Relaxed crystal structures

Sc5Si4 (Pnma), relaxed in r2SCAN:
{"group": "Pnma", "cell": {"a": 6.923, "b": 13.661, "c": 7.217}, "sites": [["Sc", "4c", 0.1546, 0.25, -0.0064], ["Sc", "8d", -0.0177, 0.0972, 0.6818], ["Sc", "8d", 0.1746, 0.625, 0.8235], ["Si", "4c", 0.0259, 0.25, 0.3957], ["Si", "4c", 0.2778, 0.25, 0.6338], ["Si", "8d", 0.1568, 0.0395, 0.0305]]}

La5Pb4 (Pnma), relaxed in r2SCAN:
{"group": "Pnma", "cell": {"a": 8.676, "b": 16.512, "c": 8.738}, "sites": [["La", "4c", 0.2282, 0.25, 0.0025], ["La", "8d", 0.0516, 0.1053, 0.6732], ["La", "8d", 0.102, 0.614, 0.8386], ["Pb", "4c", 0.0984, 0.25, 0.3778], ["Pb", "4c", 0.3545, 0.25, 0.6378], ["Pb", "8d", 0.2348, 0.0458, 0.0194]]}

La5Ge4 (Pnma), relaxed in r2SCAN:
{"group": "Pnma", "cell": {"a": 8.146, "b": 15.552, "c": 8.233}, "sites": [["La", "4c", 0.2247, 0.25, 0.0023], ["La", "8d", 0.0385, 0.1043, 0.6767], ["La", "8d", 0.1075, 0.612, 0.839], ["Ge", "4c", 0.1025, 0.25, 0.3925], ["Ge", "4c", 0.3325, 0.25, 0.6263], ["Ge", "8d", 0.2316, 0.0468, 0.0247]]}

Sc5Sn4 (Pnma), relaxed in r2SCAN:
{"group": "Pnma", "cell": {"a": 7.606, "b": 14.593, "c": 7.695}, "sites": [["Sc", "4c", 0.1995, 0.25, 0.0066], ["Sc", "8d", 0.0303, 0.0969, 0.6791], ["Sc", "8d", 0.1297, 0.6239, 0.8405], ["Sn", "4c", 0.0646, 0.25, 0.3813], ["Sn", "4c", 0.3403, 0.25, 0.6537], ["Sn", "8d", 0.2111, 0.0416, 0.036]]}
